Relaxed structures from a DFT study of these cases:
- bis(ethylbenzene)molybdenum adsorbed on AlN(0001), with NH2 on three in four of the top Al atoms and NH3 on the rest
- the reaction Mo(PhEt)2 → Mo(PhEt)* + PhEt (Mo(PhEt)2 = bis(ethylbenzene)molybdenum) on AlN(0001), with NH2 on three in four of the top Al atoms and NH3 on the rest

They can include metastable forms and reference structures, such as a clean host or a free molecule. Learned potentials proposed many of the starting structures, and made any amorphous part.

A slab (Al48C16H56MoN60), relaxed in r2SCAN+rVV10 with the first 57 atoms held:
181
Lattice="10.7517 0 0 -5.3759 9.3113 0 0 0 35" pbc="T T F"
H 1.787 0.009 6
H -0.886 1.552 6
H 1.786 3.095 6
H 7.163 3.113 6
H 4.49 4.656 6
H 1.787 6.216 6
H 7.163 6.199 6
H -0.885 7.759 6
H 1.787 9.303 6
N 7.169 0.002 7.022
N 4.48 1.552 7.023
N 9.854 1.552 7.022
N 1.793 3.106 7.022
N 7.169 3.103 7.022
N -0.896 4.656 7.023
N 4.478 4.656 7.022
N -3.583 6.209 7.023
N 1.793 6.206 7.022
N -0.897 7.76 7.023
N 4.48 7.759 7.023
N -3.583 9.31 7.023
Al 3.621 0.063 7.587
Al 0.896 1.552 7.617
Al 6.199 1.552 7.587
Al 3.62 3.04 7.587
Al -1.755 3.167 7.587
Al 0.823 4.656 7.587
Al 6.272 4.656 7.617
Al -1.755 6.144 7.587
Al 3.62 6.271 7.587
Al 0.896 7.76 7.617
Al 6.199 7.759 7.587
Al 3.621 9.248 7.587
N 3.584 0 9.482
N 8.96 0 9.482
N 0.896 1.552 9.482
N 6.272 1.552 9.482
N -1.792 3.104 9.482
N 3.584 3.104 9.482
N 0.896 4.656 9.482
N 6.272 4.656 9.482
N -1.792 6.208 9.482
N 3.584 6.208 9.482
N -4.48 7.759 9.482
N 0.896 7.759 9.482
Al 1.792 0 10.07
Al 7.168 0 10.07
Al -0.896 1.552 10.07
Al 4.48 1.552 10.07
Al 1.792 3.104 10.07
Al 7.168 3.104 10.07
Al -0.896 4.656 10.07
Al 4.48 4.656 10.07
Al -3.584 6.208 10.07
Al 1.792 6.208 10.07
Al -0.896 7.759 10.07
Al 4.48 7.759 10.07
N 1.79 0.006 11.949
N -0.889 1.553 11.947
N 7.165 3.109 11.947
N 7.164 6.205 11.948
N -0.891 7.758 11.948
N 1.789 9.305 11.947
N 4.477 1.553 11.956
N 1.789 3.103 11.955
N -0.894 4.657 11.957
N 4.482 4.655 11.954
N 1.792 6.209 11.954
N 4.481 7.758 11.956
Al 8.959 0.005 12.554
Al 0.898 1.553 12.585
Al 6.276 1.552 12.552
Al 3.578 3.107 12.57
Al 8.958 3.099 12.555
Al 0.9 4.658 12.574
Al 6.271 4.657 12.581
Al -1.797 6.212 12.56
Al 3.582 6.204 12.57
Al -4.473 7.762 12.56
Al 0.896 7.756 12.582
Al -1.794 9.304 12.56
N 8.96 0.008 14.429
N 6.277 1.55 14.427
N 8.957 3.098 14.431
N -1.803 6.21 14.439
N -4.471 7.767 14.44
N -1.79 9.3 14.439
N 0.9 1.554 14.467
N 3.576 3.102 14.458
N 0.895 4.663 14.465
N 6.269 4.657 14.46
N 3.588 6.207 14.458
N 0.896 7.754 14.462
Al 4.486 1.545 14.973
Al -0.91 4.654 14.981
Al 4.484 7.773 14.977
Al 1.799 0.007 15.077
Al 7.17 0.002 15.059
Al 9.854 1.552 15.073
Al 1.781 3.106 15.097
Al 7.17 3.099 15.063
Al 4.483 4.649 15.082
Al 1.799 6.216 15.095
Al 7.157 6.209 15.074
Al -0.893 7.749 15.073
N 7.119 0.001 16.916
N 1.883 0.071 16.941
N 4.52 1.45 16.907
N 9.877 1.501 16.935
N 1.656 3.143 16.945
N 7.189 3.152 16.922
N 4.509 4.527 16.925
N -1.007 4.661 16.92
N 7.054 6.243 16.937
N 1.897 6.305 16.944
N -0.868 7.631 16.932
N 4.543 7.85 16.914
H 5.37 0.917 17.17
H 3.664 0.962 17.224
H -0.072 2.052 17.241
H 6.298 3.576 17.187
H -1.896 4.201 17.197
H -0.983 5.647 17.234
H 5.388 7.342 17.229
H 1.829 8.338 17.212
H 4.582 8.849 17.194
H 1.098 0.573 17.344
H 4.577 2.378 17.326
H -0.223 4.135 17.308
H 7.003 5.311 17.335
H 3.7 7.429 17.309
H -0.037 8.046 17.336
H 7.907 0.455 17.362
H 9.09 1.96 17.381
H 7.171 2.251 17.387
H 1.778 4.035 17.404
H 3.682 4.169 17.381
H 2.61 5.759 17.406
H -2.882 6.643 17.386
H -1.626 8.12 17.396
H -3.551 8.468 17.377
H 2.036 2.412 17.531
H 4.929 5.235 17.512
H 1.074 6.341 17.53
H 5.873 0.108 18.997
H 5.552 3.7 19.097
H 2.618 7.618 19.532
H -1.95 9.245 19.562
H 3.137 3.505 19.729
H 8.114 0.804 19.802
H 7.892 3.338 19.775
H -3.311 5.811 19.815
C 5.546 0.054 20.029
C 5.269 3.642 20.141
H 4.227 8.131 20.065
H -1.632 5.462 20.248
C 3.174 8.075 20.355
C -1.204 9.266 20.35
C 3.903 3.534 20.498
C -2.67 5.337 20.564
C 7.991 0.152 20.674
C 7.722 3.858 20.725
C 6.536 0.102 21.047
C 6.288 3.668 21.13
H 3.096 7.409 21.217
Mo 5.022 1.779 21.428
H 8.561 0.607 21.489
H 8.375 3.391 21.469
H -2.801 5.88 21.503
C -1.606 9.206 21.707
C 3.536 3.446 21.864
H -2.659 9.144 21.96
H 2.494 3.347 22.143
C 6.12 0.035 22.403
C 5.905 3.588 22.495
C -0.63 9.244 22.733
C 4.541 3.477 22.863
H 6.863 0.078 23.192
H 6.671 3.599 23.264
H -0.935 9.21 23.773
H 4.267 3.402 23.909

A slab (Al48C16H56MoN60), relaxed in r2SCAN+rVV10 with the first 57 atoms held:
181
Lattice="10.7517 0 0 -5.3759 9.3113 0 0 0 35" pbc="T T F"
H 1.787 0.009 6
H -0.886 1.552 6
H 1.786 3.095 6
H 7.163 3.113 6
H 4.49 4.656 6
H 1.787 6.216 6
H 7.163 6.199 6
H -0.885 7.759 6
H 1.787 9.303 6
N 7.169 0.002 7.022
N 4.48 1.552 7.023
N 9.854 1.552 7.022
N 1.793 3.106 7.022
N 7.169 3.103 7.022
N -0.896 4.656 7.023
N 4.478 4.656 7.022
N -3.583 6.209 7.023
N 1.793 6.206 7.022
N -0.897 7.76 7.023
N 4.48 7.759 7.023
N -3.583 9.31 7.023
Al 3.621 0.063 7.587
Al 0.896 1.552 7.617
Al 6.199 1.552 7.587
Al 3.62 3.04 7.587
Al -1.755 3.167 7.587
Al 0.823 4.656 7.587
Al 6.272 4.656 7.617
Al -1.755 6.144 7.587
Al 3.62 6.271 7.587
Al 0.896 7.76 7.617
Al 6.199 7.759 7.587
Al 3.621 9.248 7.587
N 3.584 0 9.482
N 8.96 0 9.482
N 0.896 1.552 9.482
N 6.272 1.552 9.482
N -1.792 3.104 9.482
N 3.584 3.104 9.482
N 0.896 4.656 9.482
N 6.272 4.656 9.482
N -1.792 6.208 9.482
N 3.584 6.208 9.482
N -4.48 7.759 9.482
N 0.896 7.759 9.482
Al 1.792 0 10.07
Al 7.168 0 10.07
Al -0.896 1.552 10.07
Al 4.48 1.552 10.07
Al 1.792 3.104 10.07
Al 7.168 3.104 10.07
Al -0.896 4.656 10.07
Al 4.48 4.656 10.07
Al -3.584 6.208 10.07
Al 1.792 6.208 10.07
Al -0.896 7.759 10.07
Al 4.48 7.759 10.07
N 1.791 0.008 11.946
N 7.163 6.204 11.945
N -0.889 7.757 11.946
N -0.892 1.549 11.951
N 4.48 1.553 11.958
N 1.787 3.103 11.951
N 7.169 3.108 11.952
N -0.894 4.655 11.958
N 4.483 4.651 11.951
N 1.794 6.213 11.951
N 4.478 7.759 11.958
N 1.787 9.31 11.951
Al 8.953 0.005 12.567
Al 0.896 1.554 12.584
Al 6.277 1.555 12.566
Al 3.575 3.106 12.566
Al 8.961 3.097 12.565
Al 0.904 4.661 12.567
Al 6.271 4.655 12.58
Al -1.797 6.212 12.553
Al 3.585 6.199 12.566
Al -4.473 7.764 12.551
Al 0.898 7.76 12.584
Al -1.792 9.304 12.555
N -1.781 3.096 14.449
N -1.803 6.212 14.427
N -4.47 7.77 14.425
N -1.79 9.297 14.431
N 8.947 -0.001 14.451
N 0.897 1.554 14.463
N 6.273 1.562 14.451
N 3.564 3.097 14.451
N 0.904 4.675 14.452
N 6.271 4.655 14.457
N 3.598 6.192 14.451
N 0.898 7.759 14.464
Al 4.473 1.544 14.973
Al -0.897 4.665 14.968
Al 4.488 7.76 14.963
Al 1.801 0.004 15.065
Al 7.154 0.006 15.094
Al 9.859 1.539 15.091
Al 1.769 3.111 15.089
Al 7.179 3.113 15.079
Al 4.486 4.63 15.08
Al 1.81 6.225 15.085
Al 7.16 6.215 15.058
Al -0.897 7.748 15.068
N 7.004 0.046 16.939
N 1.871 0.097 16.929
N 9.886 1.386 16.935
N 4.42 1.463 16.905
N 1.587 3.161 16.932
N 7.297 3.212 16.922
N 4.539 4.428 16.92
N -0.94 4.746 16.897
N 7.021 6.228 16.915
N 1.952 6.359 16.928
N -0.859 7.632 16.931
N 4.579 7.755 16.89
H 1.019 0.563 17.24
H 5.211 0.885 17.217
H 3.518 1.019 17.18
H -1.837 4.345 17.198
H 7.042 5.259 17.229
H -0.884 5.75 17.176
H 5.414 7.186 17.155
H 4.696 8.725 17.209
H 4.508 2.416 17.27
H -0.165 4.196 17.278
H 3.709 7.366 17.263
H -0.035 8.138 17.253
H 9.059 1.081 17.426
H 7.949 2.608 17.401
H 6.433 3.282 17.445
H 1.786 4.023 17.42
H 3.683 4.198 17.406
H 2.601 5.742 17.395
H -2.978 6.666 17.432
H -1.628 8.099 17.398
H -3.527 8.515 17.405
H 7.183 0.895 17.454
H -0.366 2.079 17.477
H 1.882 2.383 17.507
H 5.089 5.054 17.492
H 1.129 6.465 17.507
H 1.964 8.557 17.459
H 7.841 4.434 19.032
H 4.771 6.239 19.085
H 8.581 1.685 19.649
H -1.674 6.523 19.647
H 2.054 5.464 19.72
H -4.771 8.325 19.728
H 6.259 2.683 19.761
H 4.09 3.955 19.775
H 7.368 0.472 20.09
H 1.625 3.792 20.115
C 8.017 4.676 20.073
C 4.917 6.474 20.132
C 7.861 1.389 20.418
C -2.045 5.861 20.423
C 2.17 4.672 20.465
C 5.605 7.656 20.496
C 6.849 2.51 20.668
C 3.651 4.357 20.695
C 7.518 3.794 21.069
C 4.429 5.571 21.113
H 8.43 1.163 21.322
H 6.143 2.207 21.448
H 1.694 5.02 21.384
H 3.753 3.578 21.456
Mo 6.67 5.883 21.458
C -1.845 6.179 21.789
C 5.809 7.954 21.866
H -1.331 7.092 22.065
H -4.404 8.848 22.154
C 7.734 4.121 22.434
C 4.637 5.886 22.483
C -2.329 5.305 22.795
C 5.322 7.068 22.859
H 7.356 3.46 23.207
H 4.277 5.204 23.246
H -2.183 5.549 23.84
H 5.484 7.288 23.907

A slab (Al48C16H56MoN60), relaxed in r2SCAN+rVV10 with the first 57 atoms held:
181
Lattice="10.7517 0 0 -5.3759 9.3113 0 0 0 35" pbc="T T F"
H 1.787 0.009 6
H -0.886 1.552 6
H 1.786 3.095 6
H 7.163 3.113 6
H 4.49 4.656 6
H 1.787 6.216 6
H 7.163 6.199 6
H -0.885 7.759 6
H 1.787 9.303 6
N 7.169 0.002 7.022
N 4.48 1.552 7.023
N 9.854 1.552 7.022
N 1.793 3.106 7.022
N 7.169 3.103 7.022
N -0.896 4.656 7.023
N 4.478 4.656 7.022
N -3.583 6.209 7.023
N 1.793 6.206 7.022
N -0.897 7.76 7.023
N 4.48 7.759 7.023
N -3.583 9.31 7.023
Al 3.621 0.063 7.587
Al 0.896 1.552 7.617
Al 6.199 1.552 7.587
Al 3.62 3.04 7.587
Al -1.755 3.167 7.587
Al 0.823 4.656 7.587
Al 6.272 4.656 7.617
Al -1.755 6.144 7.587
Al 3.62 6.271 7.587
Al 0.896 7.76 7.617
Al 6.199 7.759 7.587
Al 3.621 9.248 7.587
N 3.584 0 9.482
N 8.96 0 9.482
N 0.896 1.552 9.482
N 6.272 1.552 9.482
N -1.792 3.104 9.482
N 3.584 3.104 9.482
N 0.896 4.656 9.482
N 6.272 4.656 9.482
N -1.792 6.208 9.482
N 3.584 6.208 9.482
N -4.48 7.759 9.482
N 0.896 7.759 9.482
Al 1.792 0 10.07
Al 7.168 0 10.07
Al -0.896 1.552 10.07
Al 4.48 1.552 10.07
Al 1.792 3.104 10.07
Al 7.168 3.104 10.07
Al -0.896 4.656 10.07
Al 4.48 4.656 10.07
Al -3.584 6.208 10.07
Al 1.792 6.208 10.07
Al -0.896 7.759 10.07
Al 4.48 7.759 10.07
N 1.79 0.008 11.945
N 7.162 6.203 11.945
N -0.889 7.758 11.946
N 7.163 -0.001 11.952
N -0.892 1.549 11.951
N 4.481 1.554 11.958
N 1.787 3.103 11.951
N 7.168 3.108 11.952
N -0.895 4.654 11.958
N 4.483 4.651 11.951
N 1.794 6.213 11.95
N 4.478 7.759 11.959
Al 8.953 0.005 12.567
Al 0.895 1.555 12.583
Al 6.278 1.556 12.569
Al 3.576 3.107 12.568
Al 8.959 3.095 12.566
Al 0.904 4.661 12.566
Al 6.271 4.654 12.582
Al -1.798 6.212 12.55
Al 3.585 6.198 12.566
Al -4.473 7.763 12.552
Al 0.899 7.76 12.582
Al -1.792 9.306 12.552
N 0.903 4.675 14.45
N -1.805 6.212 14.424
N -4.47 7.769 14.427
N -1.79 9.3 14.426
N 0.895 1.556 14.462
N 6.274 1.564 14.455
N -1.785 3.093 14.451
N 3.564 3.099 14.453
N 6.272 4.655 14.461
N 3.597 6.192 14.451
N 0.899 7.759 14.462
N 3.571 9.31 14.451
Al 4.473 1.545 14.974
Al -0.899 4.663 14.959
Al 4.488 7.759 14.962
Al 1.802 0.007 15.061
Al 7.155 0.004 15.093
Al 9.858 1.538 15.093
Al 1.768 3.112 15.088
Al 7.179 3.114 15.093
Al 4.487 4.631 15.084
Al 1.809 6.224 15.088
Al 7.161 6.215 15.061
Al -0.898 7.751 15.056
N 1.878 0.118 16.919
N 7.006 0.056 16.939
N 9.892 1.381 16.937
N 4.423 1.47 16.906
N 1.579 3.168 16.931
N 7.304 3.217 16.939
N 4.536 4.436 16.925
N -0.933 4.749 16.884
N 7.032 6.22 16.921
N 1.953 6.357 16.932
N -0.839 7.636 16.912
N 4.574 7.742 16.89
H -0.855 5.757 17.137
H 5.404 7.167 17.149
H 1.008 0.541 17.242
H 5.207 0.885 17.22
H 3.515 1.036 17.178
H -1.831 4.368 17.207
H 7.066 5.249 17.231
H -0.013 8.147 17.223
H 4.694 8.707 17.219
H 4.522 2.422 17.271
H -0.157 4.192 17.254
H 3.701 7.348 17.253
H 7.181 0.924 17.423
H 9.064 1.086 17.433
H 7.977 2.641 17.424
H 1.791 4.03 17.414
H 3.677 4.189 17.395
H 2.599 5.743 17.407
H -2.962 6.663 17.428
H -1.6 8.069 17.422
H -3.448 8.549 17.415
H -0.355 2.073 17.476
H 1.871 2.386 17.503
H 6.452 3.298 17.479
H 5.046 5.092 17.502
H 1.14 6.49 17.518
H 1.985 8.586 17.476
H 6.311 7.576 19.022
H -1.04 6.423 19.085
H 3.696 6.327 19.548
H 0.055 3.72 19.644
H -2.382 4.386 19.603
H 5.963 5.222 19.632
H 1.742 0.521 19.749
H -0.239 8.624 19.895
H -0.996 2.334 19.97
H 3.556 4.607 19.95
C -4.39 7.825 20.075
C -0.999 6.609 20.151
C 3.935 5.571 20.301
C -0.667 3.303 20.352
C -3.926 9.096 20.491
C -1.849 4.256 20.551
C 5.444 5.513 20.552
C -0.542 7.867 20.611
C 5.989 6.832 21.02
C -1.418 5.602 21.06
H 3.394 5.836 21.211
H -0.142 3.129 21.294
H 8.188 3.815 21.253
H 5.667 4.743 21.297
Mo -2.624 7.502 21.48
C 1.539 0.081 21.873
C -0.5 8.137 22
H 1.908 1.047 22.199
C 6.079 7.146 22.402
H -0.167 9.103 22.359
C -1.356 5.88 22.452
C -4.215 8.417 22.828
C -0.902 7.137 22.922
H 5.803 6.396 23.137
H -1.679 5.124 23.16
H -4.138 8.637 23.887
H -0.871 7.338 23.986

A slab (Al48C16H56MoN60), relaxed in r2SCAN+rVV10 with the first 57 atoms held:
181
Lattice="10.7517 0 0 -5.3759 9.3113 0 0 0 35" pbc="T T F"
H 1.787 0.009 6
H -0.886 1.552 6
H 1.786 3.095 6
H 7.163 3.113 6
H 4.49 4.656 6
H 1.787 6.216 6
H 7.163 6.199 6
H -0.885 7.759 6
H 1.787 9.303 6
N 7.169 0.002 7.022
N 4.48 1.552 7.023
N 9.854 1.552 7.022
N 1.793 3.106 7.022
N 7.169 3.103 7.022
N -0.896 4.656 7.023
N 4.478 4.656 7.022
N -3.583 6.209 7.023
N 1.793 6.206 7.022
N -0.897 7.76 7.023
N 4.48 7.759 7.023
N -3.583 9.31 7.023
Al 3.621 0.063 7.587
Al 0.896 1.552 7.617
Al 6.199 1.552 7.587
Al 3.62 3.04 7.587
Al -1.755 3.167 7.587
Al 0.823 4.656 7.587
Al 6.272 4.656 7.617
Al -1.755 6.144 7.587
Al 3.62 6.271 7.587
Al 0.896 7.76 7.617
Al 6.199 7.759 7.587
Al 3.621 9.248 7.587
N 3.584 0 9.482
N 8.96 0 9.482
N 0.896 1.552 9.482
N 6.272 1.552 9.482
N -1.792 3.104 9.482
N 3.584 3.104 9.482
N 0.896 4.656 9.482
N 6.272 4.656 9.482
N -1.792 6.208 9.482
N 3.584 6.208 9.482
N -4.48 7.759 9.482
N 0.896 7.759 9.482
Al 1.792 0 10.07
Al 7.168 0 10.07
Al -0.896 1.552 10.07
Al 4.48 1.552 10.07
Al 1.792 3.104 10.07
Al 7.168 3.104 10.07
Al -0.896 4.656 10.07
Al 4.48 4.656 10.07
Al -3.584 6.208 10.07
Al 1.792 6.208 10.07
Al -0.896 7.759 10.07
Al 4.48 7.759 10.07
N 1.79 0.007 11.945
N 7.162 6.202 11.946
N -0.889 7.756 11.945
N -0.893 1.549 11.952
N 4.481 1.555 11.958
N 1.786 3.103 11.951
N 7.169 3.109 11.952
N -0.895 4.654 11.958
N 4.484 4.652 11.95
N 1.794 6.212 11.951
N 4.478 7.76 11.959
N 1.788 9.31 11.95
Al -1.793 9.303 12.549
Al 8.953 0.004 12.568
Al 0.895 1.554 12.583
Al 6.28 1.556 12.565
Al 3.575 3.109 12.564
Al 8.96 3.097 12.569
Al 0.902 4.661 12.567
Al 6.271 4.654 12.585
Al -1.798 6.21 12.553
Al 3.586 6.199 12.566
Al -4.473 7.762 12.552
Al 0.898 7.76 12.581
N 6.277 1.563 14.449
N 3.563 3.104 14.448
N -1.805 6.21 14.427
N -4.468 7.768 14.427
N -1.79 9.297 14.423
N 0.896 1.553 14.463
N -1.783 3.095 14.454
N 0.9 4.674 14.453
N 6.27 4.654 14.465
N 3.598 6.193 14.451
N 0.898 7.76 14.46
N 3.57 9.309 14.454
Al 4.473 1.547 14.951
Al -0.9 4.664 14.973
Al 4.491 7.758 14.965
Al 1.802 0.004 15.063
Al 7.153 0.004 15.094
Al 9.858 1.538 15.093
Al 1.768 3.111 15.087
Al 7.18 3.111 15.092
Al 4.485 4.633 15.088
Al 1.808 6.225 15.081
Al 7.16 6.214 15.067
Al -0.896 7.748 15.056
N 1.884 0.096 16.925
N 6.993 0.063 16.944
N 9.89 1.384 16.939
N 4.424 1.479 16.872
N 1.584 3.163 16.93
N 7.281 3.22 16.937
N 4.525 4.447 16.934
N -0.945 4.749 16.905
N 7.03 6.23 16.926
N 1.954 6.359 16.921
N -0.853 7.629 16.916
N 4.578 7.761 16.892
H 5.226 0.907 17.173
H 3.527 1.028 17.154
H 4.511 2.429 17.245
H -1.845 4.361 17.215
H 7.05 5.262 17.245
H -0.873 5.754 17.175
H 5.405 7.197 17.18
H 3.699 7.373 17.246
H -0.037 8.142 17.248
H 4.686 8.738 17.196
H 1.044 0.57 17.252
H -0.172 4.191 17.28
H 7.193 0.931 17.421
H 9.049 1.134 17.437
H 6.414 3.348 17.444
H 1.776 4.036 17.401
H 3.672 4.179 17.404
H 2.602 5.734 17.38
H -2.956 6.664 17.427
H -1.636 8.073 17.381
H -3.528 8.51 17.394
H -0.343 2.081 17.459
H 1.897 2.4 17.515
H 7.92 2.653 17.473
H 5.028 5.107 17.514
H 1.147 6.496 17.515
H 1.974 8.598 17.49
H 4.48 0.023 18.968
H 3.005 7.098 19.237
H 4.173 9.301 19.42
H 5.599 2.259 19.491
H -1.08 7.004 19.786
H -3.305 8.177 19.752
C 4.689 0.325 19.986
C 2.959 7.654 20.163
C 5.325 1.561 20.276
H -3.479 6.5 20.285
C 3.6 8.922 20.258
C -3.048 7.47 20.545
C -1.529 7.382 20.711
Mo 1.412 9.249 20.673
C -0.908 8.714 21.044
H 1.551 6.285 21.085
C 2.105 7.21 21.196
C 8.841 0.395 21.432
H 9.301 1.372 21.489
H -1.286 6.655 21.494
H -3.533 7.819 21.459
C 5.719 1.771 21.633
H 6.273 2.67 21.869
C 4.235 0.012 22.36
C 1.945 7.99 22.399
C 2.647 9.223 22.501
C 4.847 1.176 22.653
H -1.814 8.838 23.06
H 0.313 6.884 23.205
H 7.867 0.524 23.381
H 4.691 1.686 23.598
C 1.189 7.431 23.565
H 2.445 5.672 23.79
H 0.815 8.247 24.187
C 2.073 6.499 24.397
H 2.938 7.036 24.791
H 1.519 6.081 25.24

A slab (Al48C16H56MoN60), relaxed in r2SCAN+rVV10 with the first 57 atoms held:
181
Lattice="10.7517 0 0 -5.3759 9.3113 0 0 0 35" pbc="T T F"
H 1.787 0.009 6
H -0.886 1.552 6
H 1.786 3.095 6
H 7.163 3.113 6
H 4.49 4.656 6
H 1.787 6.216 6
H 7.163 6.199 6
H -0.885 7.759 6
H 1.787 9.303 6
N 7.169 0.002 7.022
N 4.48 1.552 7.023
N 9.854 1.552 7.022
N 1.793 3.106 7.022
N 7.169 3.103 7.022
N -0.896 4.656 7.023
N 4.478 4.656 7.022
N -3.583 6.209 7.023
N 1.793 6.206 7.022
N -0.897 7.76 7.023
N 4.48 7.759 7.023
N -3.583 9.31 7.023
Al 3.621 0.063 7.587
Al 0.896 1.552 7.617
Al 6.199 1.552 7.587
Al 3.62 3.04 7.587
Al -1.755 3.167 7.587
Al 0.823 4.656 7.587
Al 6.272 4.656 7.617
Al -1.755 6.144 7.587
Al 3.62 6.271 7.587
Al 0.896 7.76 7.617
Al 6.199 7.759 7.587
Al 3.621 9.248 7.587
N 3.584 0 9.482
N 8.96 0 9.482
N 0.896 1.552 9.482
N 6.272 1.552 9.482
N -1.792 3.104 9.482
N 3.584 3.104 9.482
N 0.896 4.656 9.482
N 6.272 4.656 9.482
N -1.792 6.208 9.482
N 3.584 6.208 9.482
N -4.48 7.759 9.482
N 0.896 7.759 9.482
Al 1.792 0 10.07
Al 7.168 0 10.07
Al -0.896 1.552 10.07
Al 4.48 1.552 10.07
Al 1.792 3.104 10.07
Al 7.168 3.104 10.07
Al -0.896 4.656 10.07
Al 4.48 4.656 10.07
Al -3.584 6.208 10.07
Al 1.792 6.208 10.07
Al -0.896 7.759 10.07
Al 4.48 7.759 10.07
N 1.79 0.006 11.945
N 7.163 6.203 11.946
N -0.889 7.756 11.946
N -0.893 1.549 11.951
N 4.481 1.554 11.958
N 1.787 3.104 11.951
N 7.169 3.109 11.951
N -0.894 4.655 11.958
N 4.484 4.653 11.951
N 1.794 6.212 11.952
N 4.478 7.758 11.958
N 1.788 9.309 11.951
Al -1.792 9.303 12.55
Al 8.953 0.002 12.566
Al 0.895 1.554 12.578
Al 6.28 1.556 12.565
Al 3.576 3.108 12.564
Al 8.96 3.098 12.567
Al 0.902 4.662 12.569
Al 6.271 4.655 12.584
Al -1.797 6.211 12.555
Al 3.585 6.199 12.569
Al -4.474 7.762 12.553
Al 0.898 7.759 12.584
N 6.279 1.564 14.448
N 3.566 3.1 14.448
N -1.804 6.211 14.431
N -4.471 7.767 14.427
N -1.789 9.298 14.423
N 3.571 9.306 14.449
N 0.895 1.554 14.456
N -1.783 3.097 14.452
N 0.901 4.675 14.456
N 6.269 4.655 14.464
N 3.597 6.192 14.456
N 0.899 7.759 14.463
Al 4.478 1.545 14.957
Al -0.899 4.664 14.977
Al 4.489 7.758 14.972
Al 1.8 0.006 15.054
Al 7.155 0.006 15.092
Al 9.857 1.536 15.081
Al 1.771 3.108 15.081
Al 7.179 3.114 15.09
Al 4.485 4.631 15.09
Al 1.809 6.225 15.091
Al 7.159 6.214 15.065
Al -0.896 7.75 15.063
N 1.883 0.092 16.914
N 7.005 0.055 16.935
N 9.895 1.382 16.923
N 4.424 1.473 16.882
N 1.595 3.162 16.924
N 7.296 3.22 16.935
N 4.532 4.443 16.935
N -0.942 4.752 16.91
N 7.036 6.233 16.927
N 1.948 6.359 16.934
N -0.853 7.636 16.924
N 4.581 7.761 16.905
H 3.518 1.027 17.141
H 5.209 0.891 17.205
H -1.841 4.363 17.225
H 7.057 5.264 17.244
H -0.876 5.759 17.179
H 5.413 7.197 17.182
H 4.695 8.738 17.205
H 1.053 0.578 17.251
H 4.509 2.424 17.252
H -0.17 4.203 17.294
H 3.71 7.374 17.278
H -0.035 8.147 17.253
H 7.179 0.91 17.443
H 9.062 1.126 17.431
H -0.338 2.089 17.428
H 7.952 2.631 17.426
H 1.783 4.049 17.372
H 3.68 4.191 17.416
H 2.606 5.755 17.407
H -2.933 6.657 17.411
H -1.627 8.089 17.395
H -3.539 8.499 17.37
H 1.948 2.421 17.514
H 6.438 3.307 17.465
H 5.054 5.092 17.509
H 1.131 6.48 17.518
H 1.963 8.571 17.464
H 3.259 0.293 19.035
H 0.54 2.601 19.193
H 10.29 0.372 19.584
H -1.675 6.694 19.553
H 8.444 2.089 19.726
H -3.847 7.976 19.651
H 4.76 2.168 19.767
H 7.815 0.442 19.927
H -3.035 5.633 19.948
C 3.482 0.437 20.086
H 1.968 4.425 20.112
C 0.676 2.686 20.265
C -2.436 6.474 20.307
C 8.459 1.205 20.371
C 4.311 1.507 20.501
C 9.891 0.694 20.552
C -3.311 7.704 20.567
C 1.488 3.721 20.785
C -2.498 8.879 21.031
C 0.046 1.745 21.124
H -1.919 6.163 21.217
H 4.517 9.128 21.206
H 8.021 1.495 21.329
H -4.071 7.468 21.318
Mo 2.296 1.726 21.547
C 4.553 1.715 21.882
H 5.178 2.538 22.207
C 1.688 3.827 22.183
C -2.25 9.1 22.412
C 0.245 1.87 22.524
H 2.322 4.608 22.585
C 3.96 0.852 22.836
C 1.062 2.9 23.054
H -2.712 8.449 23.146
H -0.22 1.153 23.193
H 4.131 1.017 23.894
H 1.215 2.973 24.124
